Relaxed structures from a DFT study of As on Si's site at the C core of the basal 90° Shockley partial in SiC (P63mc)

They can include metastable forms and reference structures, such as a clean host or a free molecule. Learned potentials proposed many of the starting structures, and made any amorphous part.

The defect in the dipole's cell (AsC448Si447, charge -1), relaxed in r2SCAN:
896
Lattice="19.5527 -20.1928 -1.5565 17.7566 20.1928 1.5522 0 0 12.3107" pbc="T T T"
C 8.879 -5.492 -0.05
Si 8.824 -2.329 -0.092
C 17.577 -17.965 -0.011
Si 19.371 -17.344 -0.005
C 19.454 -15.449 -0.007
Si 15.939 -14.793 -0.01
Si 21.246 -14.827 -0.007
C 15.969 -12.902 -0.011
C 21.283 -12.923 -0.01
Si 14.206 -12.27 -0.011
Si 19.513 -12.289 -0.01
Si 24.855 -12.316 -0.017
C 14.203 -10.396 -0.013
C 19.521 -10.396 -0.012
C 24.866 -10.401 -0.013
Si 12.427 -9.782 -0.013
Si 17.743 -9.764 -0.012
Si 23.085 -9.759 -0.012
Si 28.433 -9.766 -0.016
C 12.409 -7.906 -0.019
C 17.721 -7.872 -0.013
C 23.076 -7.847 -0.011
C 28.441 -7.834 -0.009
Si 8.879 -7.341 -0.029
Si 14.169 -7.276 -0.014
Si 19.491 -7.241 -0.012
Si 24.859 -7.201 -0.01
Si 30.233 -7.209 -0.017
C 14.127 -5.399 -0.014
C 19.438 -5.351 -0.013
C 24.83 -5.288 -0.005
C 30.259 -5.29 -0.021
Si 5.405 -4.809 -0.009
Si 10.621 -4.845 -0.026
Si 15.873 -4.744 -0.014
Si 21.203 -4.707 -0.013
Si 32.079 -4.691 -0.01
Si 26.619 -4.62 0.03
C 10.581 -2.983 -0.013
C 5.485 -2.927 0.001
C 15.775 -2.854 -0.012
C 21.091 -2.812 -0.017
C 32.159 -2.784 -0.015
Si 3.785 -2.234 0.023
Si 13.993 -2.231 0.001
Si 19.271 -2.197 -0.013
Si 24.645 -2.117 0.009
Si 30.373 -2.108 -0.028
C 13.783 -0.357 0.01
C 19.067 -0.312 -0.012
C 36.005 -0.304 -0.002
C 26.565 -2.685 0.09
C 4.042 -0.35 0.082
Si 5.972 0.212 0.137
Si 27.172 0.538 0.368
Si 9.299 0.2 1.292
C 8.038 -3.079 1.441
Si 25.083 0.535 1.4
C 20.228 -17.981 1.538
C 22.119 -15.468 1.534
C 16.805 -15.431 1.529
Si 23.923 -14.858 1.527
Si 18.585 -14.808 1.529
C 13.326 -12.879 1.528
C 18.622 -12.911 1.528
C 23.954 -12.942 1.524
Si 16.857 -12.279 1.527
Si 22.18 -12.299 1.527
C 11.548 -10.406 1.526
C 16.859 -10.396 1.526
C 22.191 -10.396 1.527
C 27.54 -10.411 1.523
Si 9.772 -9.802 1.526
Si 15.084 -9.772 1.526
Si 20.409 -9.763 1.527
Si 25.761 -9.758 1.525
C 9.762 -7.938 1.516
C 15.062 -7.889 1.523
C 20.392 -7.863 1.527
C 25.762 -7.834 1.529
Si 11.521 -7.307 1.522
Si 16.824 -7.253 1.525
Si 22.168 -7.227 1.527
Si 27.549 -7.191 1.534
C 6.241 -5.471 1.53
C 11.495 -5.441 1.518
C 16.772 -5.369 1.525
C 22.12 -5.332 1.527
C 27.556 -5.27 1.546
Si 8.013 -4.895 1.49
Si 13.231 -4.771 1.521
Si 18.527 -4.725 1.525
Si 23.894 -4.678 1.531
Si 29.383 -4.658 1.532
C 13.149 -2.883 1.524
C 18.415 -2.832 1.525
C 23.779 -2.783 1.532
C 29.453 -2.76 1.533
Si 11.369 -2.266 1.528
Si 16.611 -2.211 1.53
Si 21.943 -2.175 1.527
Si 33.114 -2.174 1.529
C 16.401 -0.328 1.543
C 21.701 -0.293 1.524
C 33.356 -0.28 1.502
Si 19.902 0.329 1.53
Si 35.158 0.336 1.527
Si 29.925 0.395 1.524
C 8.961 2.108 1.464
C 14.386 2.18 1.536
C 19.732 2.221 1.533
C 24.915 2.386 1.548
Si 10.745 2.748 1.513
Si 16.155 2.82 1.534
Si 21.474 2.865 1.534
Si 31.858 2.896 1.545
C 5.251 4.689 1.543
C 10.691 4.658 1.528
C 16.072 4.712 1.535
C 21.4 4.749 1.542
C 31.921 4.782 1.544
Si 7.061 5.297 1.514
Si 12.469 5.311 1.532
Si 17.84 5.354 1.537
Si 23.15 5.404 1.549
Si 28.427 5.461 1.548
C 7.078 7.225 1.529
C 12.445 7.225 1.537
C 17.8 7.25 1.541
C 23.12 7.282 1.547
C 28.427 7.325 1.543
Si 10.655 7.848 1.535
Si 16.013 7.868 1.54
Si 21.342 7.887 1.544
Si 26.652 7.919 1.549
C 10.658 9.769 1.541
C 16.006 9.764 1.543
C 21.328 9.763 1.543
C 26.644 9.779 1.54
Si 14.228 10.4 1.543
Si 19.557 10.396 1.544
Si 24.867 10.387 1.543
C 14.249 12.307 1.547
C 19.569 12.285 1.547
C 24.864 12.253 1.54
Si 16.038 12.929 1.548
Si 21.344 12.9 1.547
C 2.88 -2.874 1.553
Si 6.36 -2.363 1.562
Si 27.662 -2.094 1.606
C 11.125 -0.4 1.558
C 1.335 -0.319 1.558
Si 3.15 0.296 1.574
Si 14.568 0.286 1.557
C 3.352 2.19 1.559
C 30.083 2.29 1.558
Si 5.189 2.78 1.554
Si 26.665 2.992 1.6
C 26.667 4.848 1.573
C 16.091 14.823 1.552
C 21.384 14.779 1.55
Si 17.888 15.449 1.554
C 17.998 17.344 1.561
Si 16.252 17.994 1.556
C 28.155 -0.239 1.737
C 6.714 -0.537 1.825
C 8.249 -0.538 2.6
Si 8.785 -2.358 2.947
C 8.876 -5.494 3.042
Si 10.607 -4.823 3.05
Si 24.687 -2.121 3.041
C 24.418 -0.238 2.996
C 30.817 -0.249 3.015
Si 22.563 0.36 3.041
Si 7.942 2.718 2.995
C 7.953 4.644 3.04
C 17.571 -17.963 3.068
Si 19.365 -17.341 3.072
C 19.451 -15.447 3.07
Si 15.95 -14.78 3.068
Si 21.242 -14.824 3.07
C 15.976 -12.895 3.068
C 21.282 -12.921 3.067
Si 14.208 -12.273 3.068
Si 19.512 -12.288 3.067
Si 24.856 -12.316 3.061
C 14.205 -10.399 3.066
C 19.52 -10.396 3.066
C 24.867 -10.401 3.065
Si 12.43 -9.787 3.063
Si 17.742 -9.765 3.065
Si 23.085 -9.759 3.066
Si 28.432 -9.764 3.065
C 12.414 -7.917 3.055
C 17.72 -7.873 3.064
C 23.077 -7.847 3.066
C 28.441 -7.833 3.074
Si 8.88 -7.344 3.057
Si 14.17 -7.275 3.059
Si 19.489 -7.242 3.065
Si 24.859 -7.202 3.067
Si 30.233 -7.208 3.075
C 14.128 -5.399 3.055
C 19.436 -5.352 3.064
C 24.833 -5.291 3.067
C 30.26 -5.291 3.084
Si 5.4 -4.822 3.08
Si 15.87 -4.741 3.062
Si 21.201 -4.709 3.065
Si 32.085 -4.698 3.075
Si 26.622 -4.623 3.074
C 5.475 -2.949 3.102
C 10.561 -2.934 3.054
C 15.767 -2.85 3.064
C 21.084 -2.817 3.064
C 32.179 -2.803 3.08
C 26.574 -2.69 3.077
Si 3.773 -2.249 3.096
Si 13.971 -2.239 3.069
Si 19.267 -2.198 3.064
Si 30.411 -2.112 3.07
C 3.954 -0.352 3.127
C 13.704 -0.361 3.117
C 19.057 -0.314 3.061
C 35.992 -0.302 3.078
Si 11.813 0.224 3.148
Si 0.498 0.32 3.098
Si 17.256 0.313 3.067
Si 32.56 0.361 3.053
C 6.064 2.127 3.088
C 11.667 2.124 3.08
C 17.078 2.206 3.068
C 22.361 2.247 3.075
C 32.709 2.256 3.077
C 27.528 2.378 3.147
Si 2.489 2.826 3.099
Si 13.455 2.781 3.077
Si 18.83 2.844 3.069
Si 24.075 2.93 3.098
Si 34.484 2.871 3.078
Si 29.278 3.001 3.093
C 13.381 4.682 3.073
C 18.746 4.731 3.075
C 24.034 4.801 3.099
C 29.301 4.853 3.083
Si 9.759 5.274 3.063
Si 15.158 5.334 3.075
Si 20.503 5.374 3.079
Si 25.785 5.447 3.106
Si 31.071 5.439 3.082
C 9.759 7.207 3.074
C 15.124 7.238 3.079
C 20.465 7.262 3.081
C 25.771 7.312 3.091
Si 7.978 7.857 3.071
Si 13.333 7.857 3.078
Si 18.684 7.878 3.08
Si 23.995 7.905 3.086
Si 29.311 7.923 3.082
C 13.332 9.766 3.082
C 18.672 9.764 3.082
C 23.983 9.77 3.082
Si 11.552 10.416 3.08
Si 16.897 10.398 3.082
Si 22.208 10.389 3.083
C 11.567 12.341 3.085
C 16.916 12.296 3.086
C 22.21 12.265 3.085
Si 13.364 12.949 3.084
Si 18.697 12.917 3.087
Si 23.982 12.864 3.081
C 18.748 14.806 3.092
C 13.408 14.85 3.086
Si 20.534 15.427 3.092
Si 15.219 15.466 3.09
C 15.323 17.365 3.092
Si 18.906 17.979 3.102
Si 5.751 0.233 3.186
Si 27.877 0.565 3.442
Si 8.314 0.205 4.355
C 8.046 -3.015 4.533
Si 29.969 0.542 4.472
C 8.792 2.079 4.529
C 20.224 -17.978 4.611
Si 22.034 -17.36 4.617
C 22.117 -15.463 4.608
C 16.803 -15.433 4.608
Si 23.92 -14.851 4.603
Si 18.584 -14.81 4.61
C 13.323 -12.887 4.607
C 18.622 -12.912 4.607
C 23.953 -12.938 4.601
Si 16.857 -12.279 4.607
Si 22.179 -12.297 4.605
C 11.551 -10.408 4.603
C 16.859 -10.395 4.605
C 22.191 -10.395 4.605
C 27.539 -10.412 4.601
Si 9.773 -9.808 4.603
Si 15.083 -9.77 4.603
Si 20.41 -9.762 4.605
Si 25.761 -9.758 4.604
C 9.766 -7.949 4.593
C 15.06 -7.886 4.6
C 20.393 -7.861 4.604
C 25.761 -7.832 4.607
Si 11.525 -7.318 4.59
Si 16.823 -7.253 4.602
Si 22.171 -7.225 4.605
Si 27.544 -7.182 4.613
C 6.25 -5.468 4.61
C 11.504 -5.455 4.58
C 16.771 -5.369 4.6
C 22.127 -5.327 4.604
C 27.534 -5.246 4.625
Si 8.014 -4.87 4.574
Si 13.243 -4.791 4.596
Si 18.527 -4.725 4.602
Si 23.905 -4.671 4.604
Si 29.338 -4.607 4.609
C 2.877 -2.869 4.634
C 13.178 -2.912 4.6
C 18.416 -2.833 4.602
C 23.814 -2.768 4.594
C 29.336 -2.631 4.605
Si 11.405 -2.357 4.616
Si 6.364 -2.3 4.635
Si 16.614 -2.213 4.601
Si 21.956 -2.174 4.595
Si 33.123 -2.175 4.61
C 1.345 -0.318 4.648
C 16.421 -0.328 4.604
C 21.706 -0.293 4.57
C 33.354 -0.282 4.608
Si 14.606 0.29 4.611
Si 19.907 0.328 4.587
Si 35.152 0.337 4.619
Si 25.123 0.386 4.596
C 3.362 2.188 4.645
C 14.409 2.183 4.606
C 19.73 2.221 4.605
C 24.962 2.285 4.629
C 30.141 2.392 4.621
Si 10.684 2.679 4.596
Si 5.202 2.778 4.642
Si 16.169 2.826 4.607
Si 21.469 2.866 4.61
Si 31.892 2.938 4.618
C 10.656 4.619 4.607
C 5.255 4.686 4.625
C 16.078 4.716 4.612
C 21.398 4.751 4.617
C 26.665 4.835 4.648
C 31.941 4.811 4.62
Si 7.064 5.29 4.597
Si 12.453 5.293 4.61
Si 17.844 5.357 4.615
Si 23.144 5.417 4.625
Si 28.428 5.45 4.631
C 7.08 7.221 4.609
C 12.437 7.215 4.614
C 17.802 7.252 4.618
C 23.117 7.29 4.624
C 28.427 7.318 4.623
Si 10.652 7.851 4.613
Si 16.015 7.87 4.617
Si 21.34 7.89 4.621
Si 26.652 7.917 4.627
C 10.657 9.771 4.618
C 16.007 9.765 4.62
C 21.326 9.765 4.622
C 26.644 9.775 4.618
Si 14.229 10.403 4.62
Si 19.555 10.396 4.622
Si 24.867 10.384 4.621
C 14.249 12.311 4.623
C 19.567 12.284 4.625
C 24.864 12.251 4.619
Si 16.038 12.929 4.625
Si 21.342 12.896 4.625
C 16.09 14.824 4.628
C 21.379 14.774 4.631
Si 17.887 15.45 4.631
C 17.995 17.348 4.638
Si 16.247 17.994 4.633
Si 27.382 -2.065 4.672
C 6.563 -0.405 4.74
Si 3.167 0.296 4.679
Si 26.671 2.974 4.674
C 11.017 -0.53 4.814
C 26.897 -0.233 4.797
C 9.476 -0.555 5.551
Si 8.967 -2.382 5.995
C 17.575 -17.964 6.144
C 19.454 -15.449 6.149
Si 15.94 -14.794 6.146
Si 21.244 -14.826 6.15
C 15.97 -12.903 6.145
C 21.283 -12.922 6.145
Si 14.207 -12.272 6.144
Si 19.513 -12.289 6.145
Si 24.854 -12.316 6.14
C 14.205 -10.399 6.142
C 19.52 -10.396 6.144
C 24.866 -10.401 6.143
Si 12.429 -9.786 6.142
Si 17.743 -9.764 6.143
Si 23.085 -9.759 6.144
Si 28.433 -9.765 6.141
C 12.411 -7.913 6.136
C 17.721 -7.872 6.141
C 23.076 -7.847 6.144
C 28.441 -7.834 6.147
Si 8.881 -7.353 6.128
Si 14.17 -7.278 6.14
Si 19.49 -7.241 6.142
Si 24.859 -7.201 6.146
Si 30.233 -7.208 6.139
C 8.887 -5.507 6.106
C 14.13 -5.402 6.139
C 19.439 -5.351 6.14
C 24.83 -5.288 6.15
C 30.258 -5.29 6.135
Si 10.64 -4.885 6.135
Si 5.402 -4.813 6.146
Si 15.875 -4.745 6.14
Si 21.204 -4.708 6.141
Si 32.079 -4.691 6.145
C 10.651 -3.056 6.141
C 15.78 -2.855 6.142
C 21.093 -2.812 6.136
C 32.159 -2.784 6.14
Si 13.995 -2.246 6.139
Si 19.275 -2.197 6.137
Si 30.373 -2.108 6.127
C 19.081 -0.312 6.134
C 24.239 -0.262 6.1
C 30.638 -0.216 6.079
Si 17.273 0.314 6.138
Si 22.496 0.35 6.122
Si 32.493 0.372 6.126
C 11.701 2.124 6.127
C 17.084 2.206 6.145
C 22.351 2.245 6.146
Si 7.958 2.716 6.113
Si 13.476 2.796 6.137
Si 18.835 2.843 6.148
C 7.959 4.643 6.136
C 13.388 4.691 6.147
Si 9.761 5.279 6.144
Si 15.164 5.339 6.15
Si 7.978 7.858 6.15
Si 19.369 -17.343 6.151
Si 26.619 -4.62 6.185
C 5.477 -2.931 6.156
C 26.565 -2.685 6.245
Si 3.778 -2.239 6.179
Si 24.645 -2.117 6.164
C 13.807 -0.361 6.15
C 4.032 -0.347 6.24
C 35.998 -0.304 6.151
Si 12.003 0.231 6.187
Si 0.485 0.322 6.17
C 6.095 2.141 6.201
C 32.697 2.258 6.156
C 27.517 2.355 6.226
Si 24.069 2.934 6.151
Si 29.27 2.949 6.176
Si 34.48 2.868 6.16
C 18.748 4.731 6.153
C 24.031 4.803 6.157
C 29.295 4.822 6.169
Si 20.505 5.373 6.157
Si 25.785 5.444 6.18
Si 31.065 5.427 6.16
C 9.759 7.21 6.151
C 15.127 7.241 6.155
C 20.466 7.261 6.16
C 25.771 7.31 6.168
Si 13.335 7.858 6.152
Si 18.685 7.878 6.158
Si 23.995 7.903 6.164
Si 29.312 7.923 6.16
C 13.334 9.764 6.157
C 18.672 9.764 6.16
C 23.983 9.768 6.16
Si 11.554 10.411 6.158
Si 16.897 10.399 6.16
Si 22.21 10.389 6.161
C 11.573 12.33 6.163
C 16.915 12.297 6.163
C 22.213 12.266 6.163
Si 13.367 12.946 6.164
Si 18.696 12.918 6.165
Si 23.988 12.864 6.16
C 13.414 14.846 6.169
C 18.746 14.807 6.169
Si 20.532 15.429 6.172
Si 15.221 15.465 6.168
C 15.327 17.363 6.172
Si 18.903 17.979 6.183
Si 5.917 0.242 6.314
Si 27.172 0.538 6.524
Si 9.428 0.198 7.403
C 8.065 -3.03 7.54
Si 8.023 -4.875 7.624
Si 25.082 0.534 7.556
C 8.982 2.091 7.588
C 20.227 -17.981 7.693
C 22.119 -15.468 7.691
C 16.806 -15.431 7.685
Si 23.923 -14.858 7.686
Si 18.585 -14.809 7.686
C 13.326 -12.88 7.684
C 18.623 -12.912 7.684
C 23.954 -12.942 7.682
Si 16.857 -12.28 7.683
Si 22.18 -12.299 7.684
C 11.55 -10.406 7.683
C 16.86 -10.396 7.681
C 22.191 -10.396 7.683
C 27.54 -10.412 7.679
Si 9.772 -9.805 7.682
Si 15.084 -9.773 7.681
Si 20.409 -9.763 7.683
Si 25.761 -9.759 7.681
C 9.764 -7.942 7.673
C 15.063 -7.89 7.678
C 20.392 -7.863 7.682
C 25.762 -7.835 7.684
Si 11.528 -7.321 7.681
Si 16.825 -7.255 7.68
Si 22.168 -7.228 7.683
Si 27.549 -7.191 7.69
C 6.251 -5.46 7.681
C 11.509 -5.461 7.682
C 16.776 -5.371 7.678
C 22.12 -5.332 7.682
C 27.556 -5.27 7.701
Si 13.243 -4.782 7.678
Si 18.531 -4.726 7.679
Si 23.894 -4.678 7.686
Si 29.383 -4.658 7.688
C 2.871 -2.875 7.704
C 13.176 -2.893 7.683
C 18.425 -2.834 7.677
C 23.78 -2.783 7.687
C 29.453 -2.76 7.689
Si 6.364 -2.355 7.697
Si 11.41 -2.291 7.65
Si 16.628 -2.213 7.677
Si 21.944 -2.176 7.682
Si 33.113 -2.174 7.685
C 11.205 -0.416 7.711
C 1.319 -0.318 7.707
C 16.446 -0.328 7.675
C 21.702 -0.294 7.679
C 33.354 -0.281 7.658
Si 3.124 0.302 7.726
Si 14.642 0.293 7.682
Si 19.904 0.328 7.684
Si 35.155 0.336 7.683
Si 29.925 0.395 7.68
C 3.344 2.196 7.712
C 14.408 2.186 7.679
C 19.732 2.22 7.688
C 30.083 2.289 7.714
C 24.914 2.386 7.704
Si 5.18 2.798 7.711
Si 10.769 2.756 7.664
Si 16.169 2.827 7.684
Si 21.474 2.865 7.69
Si 31.858 2.895 7.7
C 5.246 4.699 7.697
C 10.694 4.662 7.68
C 16.078 4.718 7.689
C 21.401 4.749 7.697
C 26.667 4.848 7.728
C 31.921 4.782 7.699
Si 7.06 5.297 7.675
Si 12.474 5.316 7.688
Si 17.844 5.357 7.692
Si 23.15 5.404 7.705
Si 28.428 5.461 7.704
C 7.078 7.225 7.687
C 12.446 7.228 7.692
C 17.802 7.252 7.696
C 23.12 7.282 7.703
C 28.428 7.325 7.698
Si 10.655 7.849 7.692
Si 16.015 7.87 7.695
Si 21.343 7.887 7.699
Si 26.652 7.917 7.705
C 10.658 9.77 7.697
C 16.007 9.765 7.698
C 21.328 9.764 7.7
C 26.644 9.776 7.697
Si 14.228 10.4 7.698
Si 19.557 10.396 7.7
Si 24.866 10.383 7.699
C 24.864 12.248 7.697
C 14.249 12.307 7.702
C 19.568 12.285 7.703
Si 16.037 12.928 7.703
Si 21.344 12.898 7.702
C 16.09 14.822 7.707
C 21.382 14.777 7.706
Si 17.885 15.449 7.709
C 17.992 17.344 7.716
Si 16.248 17.994 7.711
Si 27.661 -2.094 7.762
Si 26.665 2.992 7.756
C 6.742 -0.522 7.926
C 28.155 -0.239 7.892
C 8.288 -0.528 8.668
Si 8.78 -2.339 9.086
C 17.572 -17.964 9.224
Si 19.366 -17.343 9.23
C 19.451 -15.448 9.226
Si 15.95 -14.78 9.224
Si 21.243 -14.826 9.227
C 15.976 -12.895 9.223
C 21.282 -12.922 9.223
Si 14.209 -12.273 9.224
Si 19.512 -12.289 9.223
Si 24.858 -12.319 9.217
C 14.206 -10.399 9.222
C 19.52 -10.396 9.222
C 24.868 -10.403 9.22
Si 12.431 -9.787 9.222
Si 17.742 -9.766 9.221
Si 23.086 -9.76 9.221
Si 28.433 -9.765 9.22
C 12.416 -7.917 9.218
C 17.72 -7.873 9.22
C 23.077 -7.847 9.222
C 28.441 -7.833 9.229
Si 8.878 -7.335 9.207
Si 14.173 -7.279 9.216
Si 19.49 -7.242 9.221
Si 24.859 -7.203 9.223
Si 30.233 -7.209 9.231
C 8.873 -5.478 9.186
C 14.136 -5.404 9.212
C 19.437 -5.353 9.221
C 24.833 -5.291 9.222
C 30.26 -5.291 9.24
Si 5.401 -4.816 9.228
Si 10.611 -4.836 9.199
Si 15.88 -4.745 9.217
Si 21.202 -4.709 9.221
Si 32.085 -4.698 9.231
Si 26.622 -4.623 9.23
C 5.476 -2.946 9.234
C 10.555 -2.941 9.168
C 15.79 -2.855 9.218
C 21.086 -2.817 9.22
C 32.179 -2.803 9.236
C 26.573 -2.69 9.233
Si 3.77 -2.247 9.239
Si 14.016 -2.227 9.204
Si 19.27 -2.199 9.221
Si 24.686 -2.121 9.196
Si 30.411 -2.112 9.226
C 13.827 -0.351 9.206
C 19.061 -0.316 9.218
C 35.99 -0.302 9.234
C 24.416 -0.238 9.152
C 30.817 -0.249 9.171
Si 11.985 0.245 9.238
Si 17.262 0.312 9.223
Si 22.56 0.359 9.199
Si 32.56 0.361 9.209
C 6.062 2.132 9.226
C 11.704 2.135 9.208
C 17.079 2.205 9.225
C 22.359 2.246 9.231
C 32.709 2.256 9.233
Si 7.95 2.688 9.151
Si 13.474 2.794 9.224
Si 18.831 2.843 9.226
Si 34.485 2.871 9.235
Si 29.278 3.001 9.248
C 7.958 4.627 9.191
C 13.392 4.691 9.226
C 18.747 4.731 9.231
C 29.301 4.853 9.238
Si 9.762 5.267 9.22
Si 15.165 5.339 9.231
Si 20.504 5.374 9.235
Si 31.071 5.439 9.238
C 9.759 7.203 9.229
C 15.127 7.242 9.234
C 20.465 7.262 9.237
C 25.771 7.312 9.248
Si 7.979 7.855 9.228
Si 13.334 7.857 9.234
Si 18.685 7.878 9.236
Si 23.995 7.904 9.242
Si 29.311 7.923 9.238
C 13.332 9.766 9.237
C 18.672 9.764 9.238
C 23.983 9.769 9.238
Si 11.552 10.416 9.236
Si 16.897 10.398 9.238
Si 22.21 10.39 9.239
C 11.567 12.341 9.24
C 16.915 12.296 9.241
C 22.214 12.268 9.24
Si 13.364 12.949 9.24
Si 18.696 12.917 9.242
Si 23.987 12.869 9.235
C 18.746 14.805 9.246
C 13.408 14.85 9.242
Si 20.531 15.426 9.247
Si 15.218 15.466 9.245
C 15.321 17.365 9.248
C 3.933 -0.351 9.253
Si 5.727 0.244 9.287
Si 0.495 0.319 9.255
C 27.528 2.378 9.302
Si 2.488 2.826 9.257
Si 24.074 2.93 9.254
C 24.034 4.801 9.255
Si 25.785 5.446 9.262
Si 18.899 17.979 9.255
Si 27.877 0.565 9.597
Si 8.31 0.171 10.57
Si 29.969 0.542 10.628
C 9.764 -7.938 10.746
Si 11.523 -7.306 10.749
C 11.501 -5.432 10.739
Si 8.01 -4.85 10.723
C 8.037 -2.999 10.669
C 13.209 -2.918 10.748
As 11.394 -2.238 10.74
C 11.287 -0.413 10.737
C 21.702 -0.294 10.729
Si 19.9 0.327 10.748
C 8.804 2.054 10.685
Si 10.688 2.645 10.737
C 20.228 -17.98 10.767
C 22.119 -15.468 10.764
C 16.803 -15.433 10.763
Si 23.923 -14.859 10.759
Si 18.584 -14.81 10.765
C 13.323 -12.886 10.763
C 18.622 -12.912 10.763
C 23.954 -12.943 10.756
Si 16.857 -12.279 10.763
Si 22.181 -12.299 10.76
C 11.549 -10.405 10.76
C 16.859 -10.395 10.761
C 22.191 -10.397 10.76
C 27.539 -10.414 10.756
Si 9.772 -9.801 10.757
Si 15.084 -9.77 10.76
Si 20.41 -9.762 10.76
Si 25.762 -9.759 10.759
C 15.062 -7.887 10.758
C 20.394 -7.861 10.76
C 25.761 -7.833 10.762
Si 16.824 -7.254 10.759
Si 22.171 -7.225 10.76
Si 27.544 -7.182 10.768
C 6.25 -5.462 10.761
C 16.773 -5.37 10.759
C 22.127 -5.327 10.76
C 27.534 -5.246 10.78
Si 13.251 -4.797 10.75
Si 18.528 -4.725 10.759
Si 23.905 -4.671 10.759
Si 29.338 -4.607 10.764
C 2.883 -2.868 10.786
C 18.419 -2.834 10.76
C 23.813 -2.767 10.751
C 29.336 -2.631 10.761
Si 6.349 -2.282 10.767
Si 16.62 -2.212 10.761
Si 21.954 -2.174 10.753
Si 33.124 -2.175 10.767
Si 27.382 -2.065 10.828
C 6.486 -0.401 10.796
C 1.349 -0.319 10.8
C 16.425 -0.33 10.766
C 33.355 -0.282 10.764
Si 3.179 0.29 10.831
Si 14.61 0.287 10.769
Si 35.155 0.337 10.776
Si 25.123 0.386 10.752
C 3.367 2.183 10.797
C 14.405 2.182 10.763
C 19.726 2.22 10.764
C 24.961 2.285 10.785
C 30.141 2.392 10.777
Si 5.21 2.764 10.797
Si 16.165 2.823 10.765
Si 21.466 2.865 10.767
Si 31.892 2.938 10.774
Si 26.671 2.974 10.83
C 10.66 4.605 10.756
C 5.258 4.678 10.78
C 16.078 4.715 10.768
C 21.397 4.75 10.773
C 26.665 4.835 10.804
C 31.941 4.811 10.775
Si 7.069 5.279 10.752
Si 12.453 5.287 10.763
Si 17.844 5.356 10.771
Si 23.143 5.417 10.781
Si 28.427 5.45 10.787
C 7.081 7.215 10.762
C 12.437 7.212 10.769
C 17.802 7.251 10.774
C 23.116 7.29 10.78
C 28.427 7.319 10.779
Si 10.653 7.848 10.768
Si 16.015 7.87 10.773
Si 21.34 7.89 10.777
Si 26.652 7.917 10.783
C 10.658 9.77 10.773
C 16.007 9.765 10.776
C 21.327 9.766 10.777
C 26.644 9.777 10.775
Si 14.229 10.403 10.776
Si 19.556 10.396 10.778
Si 24.867 10.387 10.776
C 14.249 12.31 10.779
C 19.567 12.285 10.78
C 24.865 12.255 10.773
Si 16.038 12.929 10.78
Si 21.343 12.898 10.78
C 16.09 14.824 10.783
C 21.38 14.775 10.783
Si 17.887 15.45 10.786
C 17.995 17.348 10.794
Si 16.247 17.994 10.789
C 26.897 -0.233 10.953
C 8.812 -0.566 12.097
C 30.639 -0.216 12.235
C 24.239 -0.262 12.255
Si 11.938 0.238 12.3
Si 0.496 0.32 12.328
Si 17.251 0.311 12.309
Si 22.496 0.35 12.279
Si 32.494 0.372 12.281
C 11.686 2.13 12.287
C 17.075 2.204 12.307
C 22.351 2.245 12.302
C 32.697 2.258 12.312
Si 7.962 2.696 12.271
Si 2.488 2.827 12.329
Si 13.461 2.788 12.295
Si 18.829 2.84 12.306
Si 24.069 2.934 12.307
Si 29.27 2.949 12.331
Si 34.481 2.868 12.316
C 7.962 4.634 12.289
C 13.386 4.686 12.303
C 18.745 4.729 12.31
C 24.031 4.803 12.313
C 29.294 4.822 12.324
Si 9.763 5.268 12.294
Si 15.161 5.335 12.305
Si 20.503 5.372 12.313
Si 25.784 5.444 12.336
Si 31.064 5.428 12.316
C 9.761 7.204 12.305
C 15.126 7.239 12.31
C 20.465 7.261 12.315
C 25.771 7.311 12.324
Si 7.98 7.854 12.303
Si 13.334 7.855 12.307
Si 18.684 7.877 12.314
Si 23.994 7.905 12.319
Si 29.311 7.925 12.316
C 13.334 9.763 12.312
C 18.671 9.764 12.316
C 23.983 9.77 12.315
Si 11.555 10.41 12.313
Si 16.897 10.398 12.316
Si 22.21 10.391 12.316
C 11.573 12.33 12.318
C 16.916 12.297 12.319
C 22.214 12.269 12.318
Si 13.367 12.946 12.32
Si 18.697 12.919 12.32
Si 23.988 12.87 12.314
C 13.414 14.846 12.324
C 18.748 14.807 12.324
Si 20.535 15.431 12.326
Si 15.221 15.465 12.324
C 15.329 17.363 12.328
Si 18.908 17.98 12.337
C 6.107 2.124 12.354
C 27.517 2.355 12.381
